Relaxed structures: Fm-3m HfC(100) on Fm-3m Rh(111)

3 cells of HfC(100) on 5 of Rh(111), with [001] along [1-21]; the film is strained by +0.3% and −3.5% in the plane and +0.7% along its normal. The learned potential PET-MAD placed the film on the substrate, for up to three pairs of terminations. DFT then relaxed up to 6 Å on each side of the interface, with the rest of the substrate held and the rest of the film rigid, and the same atoms of each slab alone.

The interface (15 C, 15 Hf and 30 Rh atoms), relaxed in r2SCAN+rVV10:
60
Lattice="0 4.6473 0 -6.7078 -2.3237 0 0 0 35.84" pbc="T T F"
Rh -5.364 -1.55 6.684
Rh -6.706 0.774 6.684
Rh -4.022 0.774 6.684
Rh -1.339 0.774 6.684
Rh -2.681 3.098 6.684
Rh -6.707 -0.777 8.823
Rh -4.024 -0.777 8.823
Rh -5.366 1.547 8.823
Rh -2.682 1.547 8.823
Rh -1.341 3.87 8.823
Rh -6.702 -2.319 10.986
Rh -5.36 0.005 10.986
Rh -2.677 0.005 10.986
Rh -4.019 2.328 10.986
Rh -1.336 2.328 10.986
Rh -5.357 -1.547 13.204
Rh -6.686 0.779 13.183
Rh -4.032 0.78 13.183
Rh -1.324 0.781 13.16
Rh -2.682 3.106 13.16
Rh -2.702 1.567 15.283
Rh -1.307 3.893 15.28
Rh -6.666 -0.779 15.38
Rh -4.048 -0.778 15.386
Rh -5.36 1.568 15.512
Rh -1.329 2.37 17.344
Rh -2.673 0.043 17.35
Rh -0.125 0.057 17.767
Rh -3.879 2.379 17.773
Rh -5.355 0.038 17.875
Hf -3.145 0.071 19.912
C -0.876 0.068 19.876
C -3.146 2.391 19.88
Hf -0.878 2.394 19.909
C -5.365 0.065 19.964
Hf -5.365 2.391 19.995
Hf -5.366 0.069 22.226
C -3.121 0.069 22.222
Hf -0.897 0.069 22.221
Hf -3.125 2.393 22.22
C -0.902 2.393 22.221
C -5.366 2.393 22.257
C -5.365 0.07 24.55
Hf -3.129 0.07 24.55
C -0.893 0.07 24.55
Hf -5.365 2.393 24.55
C -3.129 2.393 24.55
Hf -0.893 2.393 24.55
Hf -5.365 0.071 26.839
Hf -0.893 0.071 26.839
Hf -3.129 2.394 26.839
C -3.13 0.067 26.896
C -5.366 2.391 26.896
C -0.894 2.391 26.896
Hf -3.13 0.068 29.112
Hf -5.365 2.392 29.112
Hf -0.894 2.392 29.112
C -5.365 0.067 29.197
C -0.893 0.067 29.197
C -3.129 2.391 29.197

The strained slab of Fm-3m HfC(100) alone (15 C and 15 Hf atoms), relaxed in r2SCAN+rVV10:
30
Lattice="0 4.6473 0 -6.7078 -2.3237 0 0 0 22.4" pbc="T T F"
C -5.367 0.074 6.534
C -0.895 0.074 6.534
C -3.131 2.398 6.534
Hf -3.131 0.074 6.617
Hf -5.367 2.398 6.617
Hf -0.895 2.398 6.617
Hf -5.367 0.074 8.892
C -3.131 0.074 8.852
Hf -0.895 0.074 8.892
C -5.367 2.398 8.852
Hf -3.131 2.398 8.892
C -0.895 2.398 8.852
C -5.367 0.075 11.2
Hf -3.131 0.075 11.2
C -0.895 0.074 11.2
Hf -5.367 2.398 11.2
C -3.131 2.398 11.2
Hf -0.895 2.398 11.2
Hf -5.367 0.076 13.488
C -3.132 0.072 13.546
Hf -0.895 0.076 13.488
C -5.368 2.396 13.546
Hf -3.131 2.399 13.488
C -0.896 2.396 13.546
C -5.367 0.072 15.847
Hf -3.132 0.073 15.762
C -0.895 0.072 15.847
Hf -5.367 2.397 15.762
C -3.131 2.396 15.847
Hf -0.896 2.397 15.762
